Relaxed structures: I41/a CaWO4(001) on R-3 BaSnF6(10-10)

2 cells of CaWO4(001) on 1 of BaSnF6(10-10), with [110] along [0001]; the film is strained by −0.9% and −0.9% in the plane and +0.7% along its normal. The learned potential PET-MAD placed the film on the substrate, for up to three pairs of terminations. DFT then relaxed up to 6 Å on each side of the interface, with the rest of the substrate held and the rest of the film rigid, and the same atoms of each slab alone.

The interface (9 Ba, 14 Ca, 54 F, 56 O, 9 Sn and 14 W atoms), relaxed in r2SCAN+rVV10:
156
Lattice="7.3183 0 0 0 7.32 0 0 0 53.76" pbc="T T F"
F 4.751 7.032 6.981
F 0.139 1.068 7.337
F 0.073 5.905 8.057
Sn 6.116 0.057 8.358
Ba 2.408 7.28 8.567
F 4.872 1.552 8.837
F 7.182 3.288 9.162
F 2.455 4.726 9.387
F 4.919 6.193 9.464
F 7.251 0.455 9.96
F 2.405 2.183 10.038
Sn 1.196 3.681 10.523
Ba 4.909 3.658 10.603
F 0.045 5.209 11.012
F 2.436 6.918 11.231
F 4.852 1.095 11.612
F 0.043 2.609 11.732
F 2.478 4.051 11.989
F 4.881 5.833 12.316
Sn 3.655 0.002 12.739
Ba 7.302 0.028 12.681
F 2.428 1.502 13.116
F 4.867 3.245 13.347
F 0.012 4.747 13.734
F 2.428 6.233 13.835
F 4.891 0.415 14.223
F 0.012 2.158 14.453
Ba 2.439 3.66 14.841
Sn 6.099 3.66 14.841
F 4.867 5.162 15.229
F 7.307 6.905 15.46
F 2.451 1.087 15.847
F 4.867 2.573 15.948
F 0.012 4.075 16.336
F 2.451 5.818 16.566
Sn 1.22 0 16.954
Ba 4.879 0 16.954
F 7.307 1.502 17.342
F 2.428 3.245 17.573
F 4.891 4.747 17.96
F 7.307 6.233 18.061
F 2.451 0.415 18.449
F 4.891 2.158 18.679
Ba 0 3.66 19.067
Sn 3.659 3.66 19.067
F 2.428 5.162 19.455
F 4.867 6.905 19.686
F 0.012 1.087 20.074
F 2.428 2.573 20.174
F 4.891 4.075 20.562
F 7.307 5.82 20.798
Sn 6.096 0.01 21.171
Ba 2.433 7.293 21.207
F 4.873 1.5 21.58
F 7.277 3.258 21.893
F 2.381 4.697 22.168
F 4.884 6.245 22.29
F 0.002 0.403 22.671
F 2.407 2.124 22.867
Ba 4.841 3.699 23.28
Sn 1.224 3.623 23.375
F 0.002 5.122 23.83
F 2.512 6.737 23.921
F 4.873 1.175 24.395
F 7.271 2.593 24.496
F 2.52 4.074 24.761
F 4.872 5.842 25.047
Ba 0.017 0.012 25.383
Sn 3.641 0.015 25.431
F 2.325 1.447 25.475
F 2.337 6.473 26.68
F 5.009 0.386 26.865
O 0.348 1.46 27.75
O 7.081 5.573 27.705
O 4.268 4.988 27.791
O 3.184 2.016 27.873
Ca 2.006 5.317 28.712
W 1.757 1.685 28.826
Ca 5.431 1.661 28.785
W 5.673 5.319 28.776
O 2.152 0.135 29.686
O 1.534 3.231 29.727
O 5.91 3.774 29.675
O 5.282 6.833 29.701
O 7.122 1.316 30.541
O 0.321 5.674 30.539
O 3.984 2.028 30.624
O 3.44 4.955 30.599
W 0.053 7.15 31.518
Ca 3.71 7.146 31.534
Ca 0.045 3.501 31.556
W 3.701 3.499 31.598
O 1.507 0.131 32.511
O 5.914 6.857 32.511
O 2.23 3.196 32.567
O 5.18 3.809 32.553
O 4.085 1.376 33.384
O 6.987 1.957 33.387
O 0.426 5.036 33.384
O 3.328 5.617 33.387
Ca 1.876 1.665 34.387
W 5.535 1.665 34.384
W 1.876 5.325 34.384
Ca 5.535 5.325 34.387
O 5.822 0.216 35.387
O 5.236 3.117 35.38
O 2.163 3.876 35.387
O 1.577 6.777 35.38
O 3.408 1.285 36.226
O 0.332 2.047 36.218
O 7.067 4.945 36.226
O 3.991 5.707 36.218
W 0.046 3.495 37.224
Ca 3.705 3.496 37.219
Ca 0.046 7.156 37.219
W 3.705 7.155 37.224
O 5.159 0.128 38.219
O 5.913 3.204 38.223
O 1.5 3.788 38.219
O 2.254 6.864 38.223
O 0.426 1.376 39.053
O 3.328 1.957 39.056
O 4.085 5.036 39.053
O 6.987 5.617 39.056
W 1.876 1.665 40.053
Ca 5.535 1.665 40.056
Ca 1.876 5.325 40.056
W 5.535 5.325 40.053
O 1.577 3.117 41.049
O 5.236 6.777 41.049
O 2.163 0.216 41.056
O 5.822 3.876 41.056
O 7.047 1.298 41.932
O 4.015 2.033 41.929
O 3.388 4.958 41.932
O 0.355 5.693 41.929
Ca 0.044 3.494 42.927
W 3.703 3.495 42.905
W 0.044 7.155 42.905
Ca 3.703 7.154 42.927
O 1.525 0.112 43.868
O 2.223 3.213 43.866
O 5.184 3.772 43.868
O 5.882 6.873 43.866
O 3.988 1.384 44.796
O 7.076 1.94 44.793
O 0.329 5.044 44.796
O 3.417 5.6 44.793
Ca 1.872 1.659 45.683
W 5.533 1.659 45.702
W 1.874 5.319 45.702
Ca 5.531 5.319 45.683
O 5.737 0.21 46.688
O 5.338 3.105 46.691
O 2.078 3.87 46.688
O 1.678 6.765 46.691

The strained slab of I41/a CaWO4(001) alone (14 Ca, 56 O and 14 W atoms), relaxed in r2SCAN+rVV10:
84
Lattice="7.3183 0 0 0 7.32 0 0 0 32" pbc="T T F"
O 0.438 1.463 6.553
O 3.305 1.85 6.553
O 4.095 5.124 6.553
O 6.962 5.511 6.553
W 1.871 1.657 7.558
Ca 5.531 1.657 7.553
Ca 1.871 5.317 7.553
W 5.529 5.317 7.558
O 2.138 0.106 8.463
O 1.605 3.208 8.462
O 5.797 3.766 8.463
O 5.263 6.868 8.463
O 7.096 1.314 9.355
O 3.967 1.999 9.354
O 3.437 4.974 9.355
O 0.308 5.659 9.354
Ca 0.046 3.487 10.314
W 3.706 3.487 10.319
W 0.046 7.147 10.32
Ca 3.705 7.147 10.315
O 1.508 0.129 11.301
O 2.247 3.186 11.305
O 5.167 3.788 11.301
O 5.906 6.846 11.305
O 4.087 1.366 12.164
O 6.989 1.947 12.167
O 0.427 5.026 12.164
O 3.33 5.607 12.167
Ca 1.878 1.655 13.167
W 5.537 1.655 13.164
W 1.878 5.315 13.164
Ca 5.537 5.315 13.167
O 5.824 0.205 14.168
O 5.238 3.107 14.16
O 2.165 3.865 14.168
O 1.579 6.766 14.16
O 3.409 1.275 15.007
O 0.334 2.037 14.998
O 7.069 4.935 15.007
O 3.993 5.697 14.998
W 0.048 3.485 16.004
Ca 3.707 3.486 16
Ca 0.048 7.146 16
W 3.707 7.145 16.004
O 5.16 0.118 16.999
O 5.915 3.194 17.003
O 1.501 3.778 16.999
O 2.256 6.854 17.003
O 0.427 1.366 17.833
O 3.33 1.947 17.836
O 4.087 5.026 17.833
O 6.989 5.607 17.836
W 1.878 1.655 18.833
Ca 5.537 1.655 18.836
Ca 1.878 5.315 18.836
W 5.537 5.315 18.833
O 2.165 0.205 19.836
O 1.579 3.107 19.829
O 5.824 3.865 19.836
O 5.238 6.766 19.829
O 7.049 1.288 20.713
O 4.016 2.023 20.709
O 3.39 4.948 20.713
O 0.357 5.683 20.709
Ca 0.046 3.484 21.708
W 3.705 3.485 21.686
W 0.046 7.145 21.686
Ca 3.705 7.144 21.708
O 1.527 0.102 22.648
O 2.225 3.203 22.646
O 5.186 3.762 22.648
O 5.884 6.863 22.646
O 3.99 1.374 23.577
O 7.078 1.93 23.573
O 0.331 5.034 23.577
O 3.419 5.59 23.573
Ca 1.874 1.649 24.463
W 5.535 1.648 24.483
W 1.876 5.308 24.483
Ca 5.533 5.309 24.463
O 5.739 0.2 25.468
O 5.339 3.095 25.471
O 2.08 3.86 25.468
O 1.68 6.755 25.471
